Relaxed structures from a DFT study of SiCl2I adsorbed on Si-terminated Mo3Si(110)

They can include metastable forms and reference structures, such as a clean host or a free molecule. Learned potentials proposed many of the starting structures, and made any amorphous part.

A slab (Cl2IMo48Si25), relaxed in rev-vdW-DF2 with the first 32 atoms held:
76
Lattice="11.9807 0 0 -3.9936 11.2955 0 0 0 22.5" pbc="T T F"
Si 5.99 0 6
Si 9.984 1.412 6
Si 1.997 2.824 6
Si 5.99 4.236 6
Si -1.997 5.648 6
Si 1.997 7.06 6
Si 5.99 8.472 6
Si -1.997 9.884 6
Mo 0.499 0.706 6.865
Mo 3.494 0.706 6.865
Mo -0.499 3.53 6.865
Mo 8.486 3.53 6.865
Mo 4.493 6.354 6.865
Mo 7.488 6.354 6.865
Mo 0.499 9.178 6.865
Mo 3.494 9.178 6.865
Mo 7.987 0.706 7.729
Mo 5.99 2.118 7.729
Mo 3.994 3.53 7.729
Mo 1.997 4.942 7.729
Mo 0 6.354 7.729
Mo -1.997 7.766 7.729
Mo 7.987 9.178 7.729
Mo 5.99 10.589 7.729
Mo 1.498 2.118 8.594
Mo 10.483 2.118 8.594
Mo 6.489 4.942 8.594
Mo 9.485 4.942 8.594
Mo 2.496 7.766 8.594
Mo 5.491 7.766 8.594
Mo -1.498 10.589 8.594
Mo 1.498 10.589 8.594
Si 0.008 0.01 9.432
Si 3.979 1.407 9.441
Si 7.99 2.841 9.44
Si -0.005 4.224 9.439
Si 3.997 5.653 9.445
Si 7.984 7.042 9.442
Si 0.008 8.479 9.44
Si 3.987 9.871 9.432
Mo 9.421 0.619 10.318
Mo 6.548 0.797 10.313
Mo 5.407 3.467 10.322
Mo 2.535 3.628 10.321
Mo 1.46 6.259 10.296
Mo -1.419 6.415 10.32
Mo -2.555 9.086 10.316
Mo 6.551 9.259 10.317
Mo 2.003 9.188 11.149
Mo 1.988 0.698 11.154
Mo -0.01 2.11 11.155
Mo 9.978 3.519 11.163
Mo 7.991 4.941 11.167
Mo 5.994 6.357 11.168
Mo 3.998 7.764 11.159
Mo -0.002 10.591 11.156
Mo 4.424 2.037 12.088
Mo 7.524 2.173 12.116
Mo 8.455 7.694 12.115
Mo -0.446 7.847 12.085
Mo 4.446 10.525 12.1
Mo 7.531 10.649 12.107
Mo 0.434 4.831 12.219
Mo 3.577 5.069 12.212
Si 1.923 7.013 12.635
Si 6.03 0.066 12.684
Si 9.939 1.348 12.693
Si 2.04 2.873 12.674
Si 5.951 4.155 12.689
Si -1.937 5.705 12.705
Si 6.04 8.532 12.69
Si -2.044 9.819 12.688
Si 0.721 4.992 14.692
I 3.38 5.245 15.125
Cl 0.032 6.618 15.834
Cl 0.27 3.345 15.908

A slab (Cl2IMo48Si25), relaxed in rev-vdW-DF2 with the first 32 atoms held:
76
Lattice="11.9807 0 0 -3.9936 11.2955 0 0 0 22.5" pbc="T T F"
Si 5.99 0 6
Si 9.984 1.412 6
Si 1.997 2.824 6
Si 5.99 4.236 6
Si -1.997 5.648 6
Si 1.997 7.06 6
Si 5.99 8.472 6
Si -1.997 9.884 6
Mo 0.499 0.706 6.865
Mo 3.494 0.706 6.865
Mo -0.499 3.53 6.865
Mo 8.486 3.53 6.865
Mo 4.493 6.354 6.865
Mo 7.488 6.354 6.865
Mo 0.499 9.178 6.865
Mo 3.494 9.178 6.865
Mo 7.987 0.706 7.729
Mo 5.99 2.118 7.729
Mo 3.994 3.53 7.729
Mo 1.997 4.942 7.729
Mo 0 6.354 7.729
Mo -1.997 7.766 7.729
Mo 7.987 9.178 7.729
Mo 5.99 10.589 7.729
Mo 1.498 2.118 8.594
Mo 10.483 2.118 8.594
Mo 6.489 4.942 8.594
Mo 9.485 4.942 8.594
Mo 2.496 7.766 8.594
Mo 5.491 7.766 8.594
Mo -1.498 10.589 8.594
Mo 1.498 10.589 8.594
Si 0 0.015 9.441
Si 3.99 1.402 9.44
Si 7.996 2.833 9.439
Si -0.007 4.225 9.432
Si 4.009 5.657 9.442
Si 7.972 7.051 9.44
Si 0.009 8.482 9.432
Si 3.99 9.879 9.445
Mo 9.405 0.636 10.321
Mo 6.566 0.773 10.296
Mo 5.459 3.436 10.32
Mo 2.563 3.616 10.316
Mo 1.441 6.269 10.318
Mo -1.437 6.443 10.318
Mo -2.562 9.092 10.313
Mo 6.521 9.278 10.322
Mo -0.008 10.58 11.149
Mo 1.994 0.708 11.156
Mo 0.005 2.13 11.154
Mo 9.989 3.542 11.155
Mo 7.996 4.951 11.163
Mo 5.992 6.351 11.167
Mo 3.992 7.761 11.169
Mo 1.999 9.175 11.16
Mo 4.433 2.041 12.085
Mo 0.457 4.882 12.106
Mo 3.551 4.995 12.115
Mo 8.446 7.714 12.116
Mo -0.454 7.831 12.1
Mo 7.541 10.682 12.088
Mo 7.571 2.218 12.218
Mo 4.4 10.47 12.213
Si 6.01 0.086 12.636
Si 9.952 1.355 12.674
Si 2.042 2.89 12.687
Si 5.957 4.16 12.705
Si -1.952 5.711 12.693
Si 1.956 6.993 12.69
Si 6.053 8.536 12.689
Si -2.046 9.825 12.684
Si 7.523 1.897 14.691
I 4.172 10.603 15.128
Cl 5.765 2.015 15.842
Cl 8.934 2.874 15.896

A slab (Cl2IMo48Si25), relaxed in rev-vdW-DF2 with the first 32 atoms held:
76
Lattice="11.9807 0 0 -3.9936 11.2955 0 0 0 22.5" pbc="T T F"
Si 5.99 0 6
Si 9.984 1.412 6
Si 1.997 2.824 6
Si 5.99 4.236 6
Si -1.997 5.648 6
Si 1.997 7.06 6
Si 5.99 8.472 6
Si -1.997 9.884 6
Mo 0.499 0.706 6.865
Mo 3.494 0.706 6.865
Mo -0.499 3.53 6.865
Mo 8.486 3.53 6.865
Mo 4.493 6.354 6.865
Mo 7.488 6.354 6.865
Mo 0.499 9.178 6.865
Mo 3.494 9.178 6.865
Mo 7.987 0.706 7.729
Mo 5.99 2.118 7.729
Mo 3.994 3.53 7.729
Mo 1.997 4.942 7.729
Mo 0 6.354 7.729
Mo -1.997 7.766 7.729
Mo 7.987 9.178 7.729
Mo 5.99 10.589 7.729
Mo 1.498 2.118 8.594
Mo 10.483 2.118 8.594
Mo 6.489 4.942 8.594
Mo 9.485 4.942 8.594
Mo 2.496 7.766 8.594
Mo 5.491 7.766 8.594
Mo -1.498 10.589 8.594
Mo 1.498 10.589 8.594
Si 0.015 0.009 9.44
Si 3.978 1.403 9.442
Si 7.994 2.835 9.432
Si -0.009 4.227 9.439
Si 3.997 5.658 9.44
Si 7.987 7.045 9.441
Si 0.003 8.477 9.445
Si 3.984 9.874 9.432
Mo 9.424 0.617 10.318
Mo 6.546 0.791 10.317
Mo 5.424 3.444 10.316
Mo 2.527 3.624 10.32
Mo 1.421 6.287 10.296
Mo -1.418 6.424 10.321
Mo -2.527 9.077 10.321
Mo 6.556 9.263 10.313
Mo 4.001 7.775 11.149
Mo 1.995 0.709 11.167
Mo -0.009 2.109 11.163
Mo 9.979 3.518 11.155
Mo 7.982 4.93 11.154
Mo 5.993 6.352 11.156
Mo 1.994 9.181 11.159
Mo 0.002 10.594 11.168
Mo 4.436 2.064 12.115
Mo 7.53 2.178 12.107
Mo 3.554 5.019 12.085
Mo 8.433 7.674 12.088
Mo 4.447 10.524 12.1
Mo 7.528 10.642 12.116
Mo 0.417 4.843 12.219
Mo -0.407 7.887 12.212
Si 1.977 6.975 12.635
Si 6.031 0.067 12.69
Si 9.939 1.349 12.693
Si 2.03 2.9 12.705
Si 5.945 4.17 12.687
Si -1.965 5.705 12.674
Si 6.039 8.531 12.684
Si -2.06 9.82 12.688
Si 0.465 5.169 14.692
I -0.177 7.762 15.125
Cl 2.223 5.057 15.842
Cl -0.946 4.2 15.902

A slab (Cl2IMo48Si25), relaxed in rev-vdW-DF2 with the first 32 atoms held:
76
Lattice="11.9807 0 0 -3.9936 11.2955 0 0 0 22.5" pbc="T T F"
Si 5.99 0 6
Si 9.984 1.412 6
Si 1.997 2.824 6
Si 5.99 4.236 6
Si -1.997 5.648 6
Si 1.997 7.06 6
Si 5.99 8.472 6
Si -1.997 9.884 6
Mo 0.499 0.706 6.865
Mo 3.494 0.706 6.865
Mo -0.499 3.53 6.865
Mo 8.486 3.53 6.865
Mo 4.493 6.354 6.865
Mo 7.488 6.354 6.865
Mo 0.499 9.178 6.865
Mo 3.494 9.178 6.865
Mo 7.987 0.706 7.729
Mo 5.99 2.118 7.729
Mo 3.994 3.53 7.729
Mo 1.997 4.942 7.729
Mo 0 6.354 7.729
Mo -1.997 7.766 7.729
Mo 7.987 9.178 7.729
Mo 5.99 10.589 7.729
Mo 1.498 2.118 8.594
Mo 10.483 2.118 8.594
Mo 6.489 4.942 8.594
Mo 9.485 4.942 8.594
Mo 2.496 7.766 8.594
Mo 5.491 7.766 8.594
Mo -1.498 10.589 8.594
Mo 1.498 10.589 8.594
Si 0.013 0.005 9.434
Si 3.976 1.406 9.442
Si 7.99 2.84 9.437
Si -0.015 4.213 9.434
Si 3.993 5.649 9.448
Si 7.986 7.041 9.444
Si 0.001 8.47 9.448
Si 3.99 9.877 9.423
Mo 9.422 0.617 10.316
Mo 6.545 0.798 10.315
Mo 5.403 3.464 10.326
Mo 2.533 3.627 10.334
Mo 1.436 6.266 10.272
Mo -1.418 6.414 10.326
Mo -2.527 9.07 10.326
Mo 6.557 9.259 10.317
Mo 4.008 7.773 11.146
Mo 2 9.199 11.134
Mo 1.987 0.691 11.159
Mo -0.014 2.098 11.153
Mo 9.973 3.515 11.162
Mo 7.982 4.933 11.163
Mo 5.987 6.348 11.169
Mo -0.002 10.589 11.164
Mo 4.42 2.043 12.101
Mo 7.523 2.175 12.114
Mo 8.438 7.666 12.099
Mo 4.447 10.524 12.097
Mo 7.532 10.643 12.113
Mo 0.441 4.833 12.189
Mo 3.55 5.056 12.22
Mo -0.407 7.875 12.209
Si 1.961 7.031 12.558
Si 6.029 0.065 12.687
Si 9.936 1.344 12.692
Si 2.026 2.861 12.688
Si 5.94 4.154 12.696
Si -1.943 5.704 12.696
Si 6.041 8.529 12.688
Si -2.057 9.805 12.698
Si 0.984 5.163 14.558
Cl 3.179 5.263 14.928
I 0.16 7.688 15.151
Cl 0.374 4.112 16.252

A slab (Cl2IMo48Si25), relaxed in rev-vdW-DF2 with the first 32 atoms held:
76
Lattice="11.9807 0 0 -3.9936 11.2955 0 0 0 22.5" pbc="T T F"
Si 5.99 0 6
Si 9.984 1.412 6
Si 1.997 2.824 6
Si 5.99 4.236 6
Si -1.997 5.648 6
Si 1.997 7.06 6
Si 5.99 8.472 6
Si -1.997 9.884 6
Mo 0.499 0.706 6.865
Mo 3.494 0.706 6.865
Mo -0.499 3.53 6.865
Mo 8.486 3.53 6.865
Mo 4.493 6.354 6.865
Mo 7.488 6.354 6.865
Mo 0.499 9.178 6.865
Mo 3.494 9.178 6.865
Mo 7.987 0.706 7.729
Mo 5.99 2.118 7.729
Mo 3.994 3.53 7.729
Mo 1.997 4.942 7.729
Mo 0 6.354 7.729
Mo -1.997 7.766 7.729
Mo 7.987 9.178 7.729
Mo 5.99 10.589 7.729
Mo 1.498 2.118 8.594
Mo 10.483 2.118 8.594
Mo 6.489 4.942 8.594
Mo 9.485 4.942 8.594
Mo 2.496 7.766 8.594
Mo 5.491 7.766 8.594
Mo -1.498 10.589 8.594
Mo 1.498 10.589 8.594
Si 0.015 0.011 9.442
Si 3.978 1.402 9.444
Si 7.993 2.832 9.43
Si -0.009 4.228 9.44
Si 3.998 5.658 9.437
Si 7.987 7.046 9.441
Si 0.004 8.477 9.449
Si 3.984 9.874 9.433
Mo 9.425 0.62 10.318
Mo 6.545 0.789 10.319
Mo 5.426 3.443 10.317
Mo 2.527 3.625 10.319
Mo 1.423 6.287 10.298
Mo -1.42 6.427 10.323
Mo -2.528 9.08 10.322
Mo 6.556 9.264 10.312
Mo 9.98 3.521 11.148
Mo 7.979 4.928 11.146
Mo 4.006 7.777 11.145
Mo 1.996 0.713 11.168
Mo -0.005 2.117 11.169
Mo 5.994 6.352 11.155
Mo 1.993 9.179 11.165
Mo 0 10.591 11.174
Mo 4.436 2.063 12.115
Mo 7.531 2.179 12.106
Mo 3.557 5.014 12.081
Mo 8.438 7.677 12.091
Mo 4.448 10.525 12.101
Mo 7.527 10.643 12.115
Mo 0.403 4.867 12.224
Mo -0.422 7.861 12.213
Si 1.996 6.972 12.632
Si 6.031 0.067 12.692
Si 9.938 1.353 12.693
Si 2.029 2.911 12.71
Si 5.949 4.17 12.688
Si -2.003 5.677 12.679
Si 6.041 8.531 12.683
Si -2.06 9.821 12.69
Si 0.219 5.489 14.627
Cl -0.243 7.684 14.834
I 10.137 4.599 15.838
Cl 1.747 5.329 16.051
